Relaxed structures from a DFT study of a free-standing (111) film of 3 cation layers cut from non-polar orthorhombic (Pbcn) HfO2; indexed on a 4.9 × 5.7 × 5.2 Å cell, bare

They can include metastable forms, forms that only their symmetry keeps from distorting, and reference structures, such as a clean host or a free molecule. Many lattices were held, and may come from another functional. Learned potentials proposed many of the starting structures, and made any amorphous part.

A film (12 Hf and 24 O atoms), relaxed in r2SCAN+rVV10:
36
Lattice="7.1478 0 0 -3.3584 6.7313 0 0 0 22.3" pbc="T T F"
O 6.008 1.722 6.988
O 1.667 1.482 7.278
O 0.545 6.181 7.326
O 3.787 5.723 7.796
Hf -1.311 6.393 7.945
Hf 0.268 2.711 7.988
O -1.255 4.218 8.11
Hf 5.496 0.235 8.153
Hf 3.953 3.709 8.452
O 1.912 3.838 8.804
O 4.119 1.765 9.025
O -0.205 1.502 9.469
O -1.136 6.531 9.932
O 1.705 6.325 10.18
O 4.015 4.27 10.361
Hf 1.923 4.449 10.84
Hf 3.683 1.038 10.862
O -0.032 3.875 11.015
O 2.118 2.302 11.285
Hf -1.597 5.14 11.438
Hf 0.163 1.729 11.461
O 5.219 1.907 11.94
O -2.977 6.583 12.121
O -0.135 6.377 12.367
O 2.291 4.675 12.831
O -2.032 4.412 13.276
O 0.174 2.34 13.496
Hf 5.281 2.468 13.849
Hf 3.738 5.942 14.147
O 3.342 1.958 14.19
Hf 1.818 3.466 14.312
Hf 0.04 6.515 14.355
O 5.447 0.454 14.505
O 0.42 4.694 15.022
O -1.816 6.727 14.974
O 3.227 4.454 15.312

A film (12 Hf and 24 O atoms), relaxed in r2SCAN+rVV10:
36
Lattice="7.1478 0 0 -3.3584 6.7313 0 0 0 21.7" pbc="T T F"
O 1.023 1.963 6.98
O 3.3 0.051 7.218
O 5.254 2.603 7.173
O 3.423 5.968 7.457
Hf 1.391 0.257 7.885
Hf 5.015 0.641 7.939
Hf -0.086 3.164 8.142
Hf 3.792 3.895 8.178
O -1.508 4.797 8.533
O 1.75 4.003 8.56
O -0.299 1.387 9.086
O 3.896 2.061 9.156
O 1.4 6.463 9.735
O 1.866 0.326 9.924
O 3.675 4.563 10.117
O -0.11 3.63 10.344
Hf 1.686 4.67 10.602
Hf -1.629 5.081 10.761
Hf 3.616 1.112 10.939
Hf 0.301 1.523 11.097
O 2.097 2.563 11.356
O 5.46 1.63 11.582
O 0.121 5.867 11.776
O -2.771 6.461 11.965
O -1.909 4.133 12.543
O 2.286 4.807 12.614
O 0.237 2.191 13.139
O 3.495 1.396 13.167
Hf 5.343 2.298 13.521
Hf 2.073 3.029 13.558
Hf 4.12 5.552 13.76
Hf 0.596 5.936 13.815
O 5.712 0.226 14.242
O 3.881 3.59 14.527
O -1.313 6.141 14.482
O 0.964 4.23 14.72
